Relaxed structures from a DFT study of SnCl4 adsorbed on bare Cu(111)

They can include metastable forms and reference structures, such as a clean host or a free molecule. Learned potentials proposed many of the starting structures, and made any amorphous part.

A slab (Cl4Cu64Sn), relaxed in r2SCAN+rVV10 with the first 32 atoms held:
69
Lattice="10.07 0 0 -5.035 8.7209 0 0 0 27" pbc="T T F"
Cu 0 1.454 5
Cu 2.518 1.454 5
Cu 5.035 1.454 5
Cu 7.553 1.454 5
Cu -1.259 3.634 5
Cu 1.259 3.634 5
Cu 3.776 3.634 5
Cu 6.294 3.634 5
Cu -2.518 5.814 5
Cu 0 5.814 5
Cu 2.518 5.814 5
Cu 5.035 5.814 5
Cu -3.776 7.994 5
Cu -1.259 7.994 5
Cu 1.259 7.994 5
Cu 3.776 7.994 5
Cu 1.259 0.727 7.056
Cu 3.776 0.727 7.056
Cu 6.294 0.727 7.056
Cu 8.811 0.727 7.056
Cu 0 2.907 7.056
Cu 2.518 2.907 7.056
Cu 5.035 2.907 7.056
Cu 7.553 2.907 7.056
Cu -1.259 5.087 7.056
Cu 1.259 5.087 7.056
Cu 3.776 5.087 7.056
Cu 6.294 5.087 7.056
Cu -2.518 7.267 7.056
Cu 0 7.267 7.056
Cu 2.518 7.267 7.056
Cu 5.035 7.267 7.056
Cu 2.496 0.014 9.101
Cu 4.998 0.022 9.107
Cu 7.521 0.022 9.09
Cu 10.037 0.034 9.116
Cu 1.231 2.171 9.122
Cu 3.743 2.201 9.126
Cu 6.246 2.187 9.115
Cu 8.796 2.198 9.115
Cu -0.033 4.378 9.057
Cu 2.501 4.385 9.084
Cu 4.999 4.376 9.105
Cu 7.525 4.378 9.075
Cu 1.231 6.541 9.121
Cu -1.289 6.572 9.123
Cu 3.736 6.555 9.11
Cu 6.263 6.56 9.083
Cu 1.23 3.649 11.023
Cu 2.457 1.463 11.141
Cu 7.514 1.474 11.114
Cu -1.324 3.684 11.098
Cu 3.76 3.684 11.145
Cu 6.27 3.671 11.119
Cu -2.583 5.832 11.123
Cu -0.051 5.828 11.136
Cu 5.009 5.852 11.112
Cu -3.836 7.989 11.097
Cu 1.241 8.007 11.107
Cu 3.731 8.019 11.119
Cu -0.058 1.468 11.247
Cu 5.047 1.503 11.182
Cu 2.488 5.859 11.192
Cu -1.299 7.966 11.181
Cl 3.752 0.763 12.99
Cl 2.583 4.488 13.284
Sn -0.105 4.336 13.383
Cl 0.004 1.816 13.624
Cl -0.322 4.907 15.646

A slab (Cl4Cu64Sn), relaxed in r2SCAN+rVV10 with the first 32 atoms held:
69
Lattice="10.07 0 0 -5.035 8.7209 0 0 0 27" pbc="T T F"
Cu 0 1.454 5
Cu 2.518 1.454 5
Cu 5.035 1.454 5
Cu 7.553 1.454 5
Cu -1.259 3.634 5
Cu 1.259 3.634 5
Cu 3.776 3.634 5
Cu 6.294 3.634 5
Cu -2.518 5.814 5
Cu 0 5.814 5
Cu 2.518 5.814 5
Cu 5.035 5.814 5
Cu -3.776 7.994 5
Cu -1.259 7.994 5
Cu 1.259 7.994 5
Cu 3.776 7.994 5
Cu 1.259 0.727 7.056
Cu 3.776 0.727 7.056
Cu 6.294 0.727 7.056
Cu 8.811 0.727 7.056
Cu 0 2.907 7.056
Cu 2.518 2.907 7.056
Cu 5.035 2.907 7.056
Cu 7.553 2.907 7.056
Cu -1.259 5.087 7.056
Cu 1.259 5.087 7.056
Cu 3.776 5.087 7.056
Cu 6.294 5.087 7.056
Cu -2.518 7.267 7.056
Cu 0 7.267 7.056
Cu 2.518 7.267 7.056
Cu 5.035 7.267 7.056
Cu 2.493 0.023 9.087
Cu 5.019 0.012 9.106
Cu 7.524 0.01 9.106
Cu 10.027 0.011 9.107
Cu 1.231 2.2 9.095
Cu 3.742 2.212 9.12
Cu 6.263 2.208 9.108
Cu 8.783 2.21 9.107
Cu -0.048 4.374 9.09
Cu 2.497 4.368 9.091
Cu 5.005 4.364 9.131
Cu 7.521 4.38 9.117
Cu -1.296 6.55 9.12
Cu -3.784 6.554 9.105
Cu 1.219 6.567 9.074
Cu 3.758 6.569 9.072
Cu 2.499 5.847 11.009
Cu -0.031 1.468 11.122
Cu 2.466 1.466 11.124
Cu 4.985 1.464 11.113
Cu 7.513 1.461 11.089
Cu 1.193 3.64 11.105
Cu -0.021 5.838 11.109
Cu 5.007 5.862 11.079
Cu -3.808 8.031 11.122
Cu -1.301 8.03 11.124
Cu -1.291 3.622 11.172
Cu 6.239 3.622 11.167
Cu 3.729 3.652 11.235
Cu -2.544 5.873 11.189
Cu 1.203 8.031 11.177
Cu 3.76 8.026 11.179
Cl 7.452 4.401 13.029
Cl 2.426 7.506 13.295
Sn 1.29 5.067 13.387
Cl 3.59 4.006 13.59
Cl 0.705 5.138 15.658

A slab (Cl4Cu64Sn), relaxed in r2SCAN+rVV10 with the first 32 atoms held:
69
Lattice="10.07 0 0 -5.035 8.7209 0 0 0 27" pbc="T T F"
Cu 0 1.454 5
Cu 2.518 1.454 5
Cu 5.035 1.454 5
Cu 7.553 1.454 5
Cu -1.259 3.634 5
Cu 1.259 3.634 5
Cu 3.776 3.634 5
Cu 6.294 3.634 5
Cu -2.518 5.814 5
Cu 0 5.814 5
Cu 2.518 5.814 5
Cu 5.035 5.814 5
Cu -3.776 7.994 5
Cu -1.259 7.994 5
Cu 1.259 7.994 5
Cu 3.776 7.994 5
Cu 1.259 0.727 7.056
Cu 3.776 0.727 7.056
Cu 6.294 0.727 7.056
Cu 8.811 0.727 7.056
Cu 0 2.907 7.056
Cu 2.518 2.907 7.056
Cu 5.035 2.907 7.056
Cu 7.553 2.907 7.056
Cu -1.259 5.087 7.056
Cu 1.259 5.087 7.056
Cu 3.776 5.087 7.056
Cu 6.294 5.087 7.056
Cu -2.518 7.267 7.056
Cu 0 7.267 7.056
Cu 2.518 7.267 7.056
Cu 5.035 7.267 7.056
Cu 2.497 0.009 9.09
Cu 5.001 0.018 9.08
Cu 7.541 0.029 9.08
Cu 10.029 0.014 9.089
Cu 1.227 2.207 9.09
Cu 3.757 2.204 9.118
Cu 6.27 2.17 9.14
Cu 8.769 2.212 9.123
Cu -0.022 4.373 9.124
Cu 2.492 4.374 9.104
Cu 4.999 4.374 9.099
Cu 7.536 4.38 9.101
Cu 1.226 6.52 9.078
Cu 6.281 6.541 9.101
Cu -1.286 6.565 9.127
Cu 3.733 6.571 9.129
Cu 1.236 7.979 11
Cu -0.022 1.473 11.092
Cu 2.451 1.462 11.078
Cu 1.229 3.617 11.147
Cu 6.256 3.652 11.098
Cu 5.013 5.847 11.105
Cu -0.018 5.867 11.148
Cu -3.823 8.014 11.096
Cu 5.01 1.478 11.176
Cu 7.523 1.479 11.182
Cu -1.295 3.643 11.161
Cu 3.778 3.658 11.154
Cu 2.483 5.848 11.173
Cu -2.59 5.854 11.172
Cu -1.316 8.049 11.16
Cu 3.76 8.014 11.192
Cl 2.499 4.2 13.089
Cl -1.272 5.142 13.087
Cl 4.332 0.389 13.277
Cl 8.122 0.393 13.288
Sn 1.167 7.127 13.504

A slab (Cl4Cu64Sn), relaxed in r2SCAN+rVV10 with the first 32 atoms held:
69
Lattice="10.07 0 0 -5.035 8.7209 0 0 0 27" pbc="T T F"
Cu 0 1.454 5
Cu 2.518 1.454 5
Cu 5.035 1.454 5
Cu 7.553 1.454 5
Cu -1.259 3.634 5
Cu 1.259 3.634 5
Cu 3.776 3.634 5
Cu 6.294 3.634 5
Cu -2.518 5.814 5
Cu 0 5.814 5
Cu 2.518 5.814 5
Cu 5.035 5.814 5
Cu -3.776 7.994 5
Cu -1.259 7.994 5
Cu 1.259 7.994 5
Cu 3.776 7.994 5
Cu 1.259 0.727 7.056
Cu 3.776 0.727 7.056
Cu 6.294 0.727 7.056
Cu 8.811 0.727 7.056
Cu 0 2.907 7.056
Cu 2.518 2.907 7.056
Cu 5.035 2.907 7.056
Cu 7.553 2.907 7.056
Cu -1.259 5.087 7.056
Cu 1.259 5.087 7.056
Cu 3.776 5.087 7.056
Cu 6.294 5.087 7.056
Cu -2.518 7.267 7.056
Cu 0 7.267 7.056
Cu 2.518 7.267 7.056
Cu 5.035 7.267 7.056
Cu 2.484 -0.001 9.14
Cu 4.999 0.016 9.104
Cu 7.521 0.016 9.093
Cu 10.047 0.031 9.13
Cu 1.221 2.198 9.105
Cu 3.747 2.196 9.087
Cu 6.264 2.199 9.083
Cu 8.787 2.198 9.1
Cu -0.034 4.368 9.107
Cu 2.468 4.367 9.116
Cu 5.01 4.384 9.082
Cu 7.535 4.365 9.102
Cu -1.294 6.567 9.105
Cu 1.229 6.561 9.089
Cu 3.754 6.56 9.081
Cu 6.263 6.57 9.11
Cu 2.509 1.496 11.088
Cu 5.004 1.505 11.111
Cu 7.484 1.465 11.093
Cu 6.232 3.65 11.116
Cu 3.752 3.663 11.121
Cu -2.563 5.802 11.101
Cu -0.015 5.847 11.075
Cu 2.492 5.846 11.109
Cu 4.974 5.818 11.105
Cu 1.24 8.019 11.129
Cu 3.71 8.005 11.11
Cu -0.053 1.46 11.155
Cu -1.332 3.658 11.162
Cu 1.266 3.688 11.18
Cu -3.836 8.024 11.201
Cu -1.263 8.038 11.182
Cl -0.006 2.944 13.011
Cl -4.224 8.006 13.545
Cl -0.642 7.998 13.506
Sn -2.448 6.196 13.6
Cl -2.41 5.777 15.911

A slab (Cl4Cu64Sn), relaxed in r2SCAN+rVV10 with the first 32 atoms held:
69
Lattice="10.07 0 0 -5.035 8.7209 0 0 0 27" pbc="T T F"
Cu 0 1.454 5
Cu 2.518 1.454 5
Cu 5.035 1.454 5
Cu 7.553 1.454 5
Cu -1.259 3.634 5
Cu 1.259 3.634 5
Cu 3.776 3.634 5
Cu 6.294 3.634 5
Cu -2.518 5.814 5
Cu 0 5.814 5
Cu 2.518 5.814 5
Cu 5.035 5.814 5
Cu -3.776 7.994 5
Cu -1.259 7.994 5
Cu 1.259 7.994 5
Cu 3.776 7.994 5
Cu 1.259 0.727 7.056
Cu 3.776 0.727 7.056
Cu 6.294 0.727 7.056
Cu 8.811 0.727 7.056
Cu 0 2.907 7.056
Cu 2.518 2.907 7.056
Cu 5.035 2.907 7.056
Cu 7.553 2.907 7.056
Cu -1.259 5.087 7.056
Cu 1.259 5.087 7.056
Cu 3.776 5.087 7.056
Cu 6.294 5.087 7.056
Cu -2.518 7.267 7.056
Cu 0 7.267 7.056
Cu 2.518 7.267 7.056
Cu 5.035 7.267 7.056
Cu 2.487 0.029 9.092
Cu 5.011 0.018 9.141
Cu 7.512 0.01 9.106
Cu 10.036 0.022 9.08
Cu 1.238 2.209 9.124
Cu 3.746 2.193 9.102
Cu 6.25 2.191 9.107
Cu 8.782 2.209 9.104
Cu -0.03 4.373 9.102
Cu 2.475 4.372 9.11
Cu 5.003 4.374 9.089
Cu 7.538 4.369 9.104
Cu -1.281 6.539 9.085
Cu 1.217 6.569 9.129
Cu 3.745 6.561 9.084
Cu 6.268 6.561 9.085
Cu -0.045 1.449 11.104
Cu 7.521 1.486 11.103
Cu 3.756 3.692 11.117
Cu 6.254 3.669 11.107
Cu -2.6 5.831 11.102
Cu -0.036 5.843 11.137
Cu 2.52 5.849 11.099
Cu 5 5.843 11.122
Cu -3.835 8.012 11.118
Cu -1.347 7.968 11.073
Cu 3.761 8.018 11.11
Cu 2.473 1.471 11.161
Cu 5.005 1.502 11.155
Cu -1.325 3.637 11.179
Cu 1.24 3.653 11.158
Cu 1.254 8.029 11.216
Cl -0.024 4.398 13.035
Cl 3.773 1.905 13.301
Sn -1.127 8 13.609
Cl 1.393 8.058 13.601
Cl -1.473 7.906 15.933

A slab (Cl4Cu64Sn), relaxed in r2SCAN+rVV10 with the first 32 atoms held:
69
Lattice="10.07 0 0 -5.035 8.7209 0 0 0 27" pbc="T T F"
Cu 0 1.454 5
Cu 2.518 1.454 5
Cu 5.035 1.454 5
Cu 7.553 1.454 5
Cu -1.259 3.634 5
Cu 1.259 3.634 5
Cu 3.776 3.634 5
Cu 6.294 3.634 5
Cu -2.518 5.814 5
Cu 0 5.814 5
Cu 2.518 5.814 5
Cu 5.035 5.814 5
Cu -3.776 7.994 5
Cu -1.259 7.994 5
Cu 1.259 7.994 5
Cu 3.776 7.994 5
Cu 1.259 0.727 7.056
Cu 3.776 0.727 7.056
Cu 6.294 0.727 7.056
Cu 8.811 0.727 7.056
Cu 0 2.907 7.056
Cu 2.518 2.907 7.056
Cu 5.035 2.907 7.056
Cu 7.553 2.907 7.056
Cu -1.259 5.087 7.056
Cu 1.259 5.087 7.056
Cu 3.776 5.087 7.056
Cu 6.294 5.087 7.056
Cu -2.518 7.267 7.056
Cu 0 7.267 7.056
Cu 2.518 7.267 7.056
Cu 5.035 7.267 7.056
Cu 2.497 0.001 9.07
Cu 5.015 0.028 9.108
Cu 7.511 0.024 9.115
Cu 10.042 0.042 9.107
Cu 1.224 2.202 9.099
Cu 3.759 2.189 9.1
Cu 6.271 2.199 9.1
Cu 8.781 2.193 9.123
Cu -0.028 4.38 9.119
Cu 2.469 4.365 9.105
Cu 5.023 4.378 9.11
Cu 7.527 4.368 9.14
Cu -1.296 6.545 9.11
Cu 1.225 6.56 9.096
Cu 3.764 6.552 9.089
Cu 6.263 6.556 9.09
Cu 7.519 1.442 11.148
Cu 2.491 1.459 11.11
Cu -1.301 3.678 11.144
Cu 3.719 3.664 11.1
Cu -2.575 5.839 11.141
Cu -0.019 5.837 11.136
Cu 2.507 5.837 11.101
Cu -3.825 8.043 11.092
Cu -1.3 8.034 11.095
Cu 1.25 7.997 11.142
Cu 3.743 8.004 11.101
Cu -0.038 1.441 11.203
Cu 4.973 1.492 11.158
Cu 1.271 3.672 11.18
Cu 6.236 3.669 11.157
Cu 4.972 5.838 11.157
Cl 6.277 2.214 13.019
Cl -0.046 3.003 13.032
Cl -0.157 7.333 13.165
Cl -3.592 6.247 13.292
Sn 2.441 0.033 13.409

A slab (Cl4Cu64Sn), relaxed in r2SCAN+rVV10 with the first 32 atoms held:
69
Lattice="10.07 0 0 -5.035 8.7209 0 0 0 27" pbc="T T F"
Cu 0 1.454 5
Cu 2.518 1.454 5
Cu 5.035 1.454 5
Cu 7.553 1.454 5
Cu -1.259 3.634 5
Cu 1.259 3.634 5
Cu 3.776 3.634 5
Cu 6.294 3.634 5
Cu -2.518 5.814 5
Cu 0 5.814 5
Cu 2.518 5.814 5
Cu 5.035 5.814 5
Cu -3.776 7.994 5
Cu -1.259 7.994 5
Cu 1.259 7.994 5
Cu 3.776 7.994 5
Cu 1.259 0.727 7.056
Cu 3.776 0.727 7.056
Cu 6.294 0.727 7.056
Cu 8.811 0.727 7.056
Cu 0 2.907 7.056
Cu 2.518 2.907 7.056
Cu 5.035 2.907 7.056
Cu 7.553 2.907 7.056
Cu -1.259 5.087 7.056
Cu 1.259 5.087 7.056
Cu 3.776 5.087 7.056
Cu 6.294 5.087 7.056
Cu -2.518 7.267 7.056
Cu 0 7.267 7.056
Cu 2.518 7.267 7.056
Cu 5.035 7.267 7.056
Cu 2.489 0.03 9.109
Cu 5.002 0.031 9.111
Cu 7.517 0.023 9.083
Cu 10.04 0.02 9.085
Cu 1.237 2.194 9.101
Cu 3.744 2.181 9.146
Cu 6.254 2.208 9.127
Cu 8.779 2.212 9.11
Cu -0.046 4.371 9.101
Cu 2.489 4.377 9.083
Cu 5.019 4.369 9.107
Cu 7.521 4.375 9.108
Cu -1.301 6.547 9.097
Cu 6.279 6.549 9.107
Cu 1.223 6.561 9.083
Cu 3.746 6.557 9.084
Cu 7.532 1.444 11.101
Cu -0.05 1.461 11.118
Cu 1.231 3.683 11.099
Cu 3.727 3.693 11.105
Cu -0.005 5.843 11.102
Cu 2.48 5.843 11.124
Cu 4.964 5.857 11.11
Cu -3.844 8.004 11.096
Cu -1.293 7.984 11.096
Cu 1.239 7.998 11.107
Cu 3.732 8.011 11.115
Cu 2.451 1.501 11.18
Cu 5.016 1.483 11.205
Cu -1.265 3.643 11.164
Cu 6.235 3.667 11.163
Cu -2.567 5.861 11.172
Cl -2.507 4.377 13.023
Cl 1.764 1.419 13.478
Cl 5.348 1.459 13.563
Sn -1.439 8.35 13.602
Cl -1.502 7.946 15.917

A slab (Cl4Cu64Sn), relaxed in r2SCAN+rVV10 with the first 32 atoms held:
69
Lattice="10.07 0 0 -5.035 8.7209 0 0 0 27" pbc="T T F"
Cu 0 1.454 5
Cu 2.518 1.454 5
Cu 5.035 1.454 5
Cu 7.553 1.454 5
Cu -1.259 3.634 5
Cu 1.259 3.634 5
Cu 3.776 3.634 5
Cu 6.294 3.634 5
Cu -2.518 5.814 5
Cu 0 5.814 5
Cu 2.518 5.814 5
Cu 5.035 5.814 5
Cu -3.776 7.994 5
Cu -1.259 7.994 5
Cu 1.259 7.994 5
Cu 3.776 7.994 5
Cu 1.259 0.727 7.056
Cu 3.776 0.727 7.056
Cu 6.294 0.727 7.056
Cu 8.811 0.727 7.056
Cu 0 2.907 7.056
Cu 2.518 2.907 7.056
Cu 5.035 2.907 7.056
Cu 7.553 2.907 7.056
Cu -1.259 5.087 7.056
Cu 1.259 5.087 7.056
Cu 3.776 5.087 7.056
Cu 6.294 5.087 7.056
Cu -2.518 7.267 7.056
Cu 0 7.267 7.056
Cu 2.518 7.267 7.056
Cu 5.035 7.267 7.056
Cu 2.486 0.001 9.1
Cu 7.505 0.025 9.124
Cu 10.054 0.02 9.125
Cu 1.22 2.193 9.095
Cu 3.752 2.194 9.082
Cu 6.278 2.199 9.102
Cu 8.777 2.18 9.098
Cu -0.002 4.381 9.075
Cu 2.477 4.381 9.129
Cu 5.019 4.365 9.107
Cu 7.496 4.393 9.085
Cu -1.279 6.554 9.111
Cu 1.232 6.556 9.107
Cu 3.733 6.553 9.097
Cu 6.273 6.558 9.103
Cu -0.033 8.717 9.13
Cu -1.301 3.69 10.995
Cu 2.508 1.485 11.075
Cu 4.985 1.478 11.096
Cu 3.752 3.648 11.11
Cu -0.036 5.8 11.147
Cu 4.982 5.818 11.098
Cu 3.74 8.015 11.1
Cu -0.047 1.466 11.17
Cu 7.511 1.468 11.181
Cu 1.238 3.625 11.157
Cu 6.243 3.658 11.182
Cu -2.56 5.811 11.178
Cu 2.513 5.821 11.175
Cu -3.853 8.014 11.152
Cu -1.292 8.045 11.155
Cu 1.223 8.022 11.165
Cl 1.211 6.514 13.091
Cl -2.576 7.417 13.071
Cl 0.672 2.467 13.291
Cl 6.932 2.465 13.318
Sn -1.215 4.407 13.507

A slab (Cl4Cu64Sn), relaxed in r2SCAN+rVV10 with the first 32 atoms held:
69
Lattice="10.07 0 0 -5.035 8.7209 0 0 0 27" pbc="T T F"
Cu 0 1.454 5
Cu 2.518 1.454 5
Cu 5.035 1.454 5
Cu 7.553 1.454 5
Cu -1.259 3.634 5
Cu 1.259 3.634 5
Cu 3.776 3.634 5
Cu 6.294 3.634 5
Cu -2.518 5.814 5
Cu 0 5.814 5
Cu 2.518 5.814 5
Cu 5.035 5.814 5
Cu -3.776 7.994 5
Cu -1.259 7.994 5
Cu 1.259 7.994 5
Cu 3.776 7.994 5
Cu 1.259 0.727 7.056
Cu 3.776 0.727 7.056
Cu 6.294 0.727 7.056
Cu 8.811 0.727 7.056
Cu 0 2.907 7.056
Cu 2.518 2.907 7.056
Cu 5.035 2.907 7.056
Cu 7.553 2.907 7.056
Cu -1.259 5.087 7.056
Cu 1.259 5.087 7.056
Cu 3.776 5.087 7.056
Cu 6.294 5.087 7.056
Cu -2.518 7.267 7.056
Cu 0 7.267 7.056
Cu 2.518 7.267 7.056
Cu 5.035 7.267 7.056
Cu 2.48 0.021 9.077
Cu 5.005 0.015 9.099
Cu 7.527 0.013 9.124
Cu 10.028 0.012 9.107
Cu 1.222 2.215 9.101
Cu 3.756 2.184 9.106
Cu 6.265 2.184 9.107
Cu 8.763 2.192 9.117
Cu -0.014 4.377 9.122
Cu 2.47 4.38 9.114
Cu 5 4.379 9.092
Cu 7.529 4.377 9.088
Cu -1.285 6.552 9.088
Cu 1.23 6.572 9.116
Cu 3.752 6.562 9.089
Cu 6.259 6.556 9.097
Cu -0.038 1.466 11.108
Cu 2.465 1.456 11.104
Cu 3.75 3.645 11.09
Cu -1.306 3.668 11.111
Cu 6.265 3.677 11.099
Cu -2.561 5.832 11.131
Cu 2.506 5.828 11.096
Cu 5.028 5.819 11.129
Cu -0.074 5.855 11.134
Cu -3.808 8.017 11.115
Cu -1.344 8.012 11.093
Cu 1.188 8.016 11.135
Cu 4.952 1.497 11.164
Cu 7.548 1.507 11.182
Cu 1.224 3.625 11.22
Cu 3.772 8.015 11.159
Cl 6.226 0.801 13.025
Cl 3.416 6.618 13.249
Cl 1.435 3.564 13.608
Sn 0.807 6.012 13.55
Cl 0.807 6.455 15.861

A slab (Cl4Cu64Sn), relaxed in rev-vdW-DF2 with the first 32 atoms held:
69
Lattice="10.204 0 0 -5.102 8.8369 0 0 0 27.3591" pbc="T T F"
Cu 0 1.473 5.066
Cu 2.551 1.473 5.066
Cu 5.102 1.473 5.066
Cu 7.653 1.473 5.066
Cu -1.276 3.682 5.066
Cu 1.276 3.682 5.066
Cu 3.826 3.682 5.066
Cu 6.378 3.682 5.066
Cu -2.551 5.891 5.066
Cu 0 5.891 5.066
Cu 2.551 5.891 5.066
Cu 5.102 5.891 5.066
Cu -3.826 8.1 5.066
Cu -1.276 8.1 5.066
Cu 1.276 8.1 5.066
Cu 3.826 8.1 5.066
Cu 1.276 0.737 7.15
Cu 3.826 0.737 7.15
Cu 6.378 0.737 7.15
Cu 8.928 0.737 7.15
Cu 0 2.946 7.15
Cu 2.551 2.946 7.15
Cu 5.102 2.946 7.15
Cu 7.653 2.946 7.15
Cu -1.276 5.155 7.15
Cu 1.276 5.155 7.15
Cu 3.826 5.155 7.15
Cu 6.378 5.155 7.15
Cu -2.551 7.364 7.15
Cu 0 7.364 7.15
Cu 2.552 7.364 7.15
Cu 5.102 7.364 7.15
Cu 2.533 0.008 9.182
Cu 5.088 0.025 9.226
Cu 7.618 0.021 9.241
Cu 10.177 0.041 9.219
Cu 1.243 2.228 9.223
Cu 3.813 2.215 9.222
Cu 6.361 2.227 9.22
Cu 8.901 2.225 9.242
Cu -0.025 4.437 9.237
Cu 2.504 4.423 9.222
Cu 5.094 4.429 9.221
Cu -1.312 6.625 9.232
Cu 1.244 6.647 9.214
Cu 3.81 6.642 9.194
Cu 6.357 6.637 9.21
Cu 7.631 4.429 9.27
Cu 3.776 3.709 11.247
Cu 2.549 5.909 11.247
Cu -3.866 8.141 11.233
Cu -1.321 8.136 11.226
Cu -0.031 1.445 11.336
Cu 2.532 1.468 11.263
Cu 5.041 1.501 11.3
Cu 7.631 1.457 11.291
Cu -1.313 3.726 11.289
Cu 1.298 3.715 11.322
Cu 6.319 3.72 11.306
Cu -2.616 5.919 11.334
Cu -0.009 5.91 11.277
Cu 5.04 5.912 11.266
Cu 1.275 8.102 11.29
Cu 3.813 8.097 11.259
Cl 6.362 2.212 13.167
Cl -0.028 2.999 13.174
Cl -0.011 7.429 13.341
Sn -2.622 8.474 13.625
Cl -3.217 5.926 13.65

A slab (Cl4Cu64Sn), relaxed in vdW-DF2 with the first 32 atoms held:
69
Lattice="10.6168 0 0 -5.3084 9.1944 0 0 0 28.4661" pbc="T T F"
Cu 0 1.533 5.271
Cu 2.655 1.533 5.271
Cu 5.308 1.533 5.271
Cu 7.963 1.533 5.271
Cu -1.327 3.831 5.271
Cu 1.327 3.831 5.271
Cu 3.981 3.831 5.271
Cu 6.636 3.831 5.271
Cu -2.655 6.13 5.271
Cu 0 6.13 5.271
Cu 2.655 6.13 5.271
Cu 5.308 6.13 5.271
Cu -3.981 8.428 5.271
Cu -1.327 8.428 5.271
Cu 1.327 8.428 5.271
Cu 3.981 8.428 5.271
Cu 1.327 0.766 7.439
Cu 3.981 0.766 7.439
Cu 6.636 0.766 7.439
Cu 9.289 0.766 7.439
Cu 0 3.065 7.439
Cu 2.655 3.065 7.439
Cu 5.308 3.065 7.439
Cu 7.963 3.065 7.439
Cu -1.327 5.363 7.439
Cu 1.327 5.363 7.439
Cu 3.981 5.363 7.439
Cu 6.636 5.363 7.439
Cu -2.655 7.662 7.439
Cu 0 7.662 7.439
Cu 2.655 7.662 7.439
Cu 5.308 7.662 7.439
Cu 2.631 0.005 9.537
Cu 3.976 6.904 9.547
Cu -0.021 0.037 9.596
Cu 5.319 0.016 9.613
Cu 7.93 0.012 9.631
Cu 1.292 2.312 9.599
Cu 3.992 2.301 9.578
Cu 6.626 2.311 9.604
Cu 9.262 2.308 9.626
Cu -0.021 4.589 9.584
Cu 2.608 4.591 9.585
Cu 5.32 4.598 9.579
Cu -3.975 6.892 9.597
Cu -1.363 6.903 9.588
Cu 1.319 6.919 9.573
Cu 7.955 4.608 9.666
Cu -0.006 6.149 11.63
Cu 2.654 1.526 11.672
Cu 7.954 1.479 11.744
Cu -1.36 3.882 11.742
Cu 3.957 3.857 11.68
Cu 2.684 6.129 11.686
Cu 5.28 6.147 11.706
Cu -4 8.438 11.694
Cu 3.985 8.396 11.705
Cu -1.377 8.478 11.687
Cu -0.015 1.442 11.788
Cu 5.24 1.526 11.769
Cu 1.391 3.882 11.77
Cu 6.591 3.902 11.77
Cu 1.317 8.374 11.809
Cu -2.67 6.174 11.868
Cl 6.604 2.337 13.716
Cl 0.024 3.058 13.66
Cl 1.15 7.684 14.324
Cl -2.482 6.26 14.388
Sn -1.298 8.614 14.454
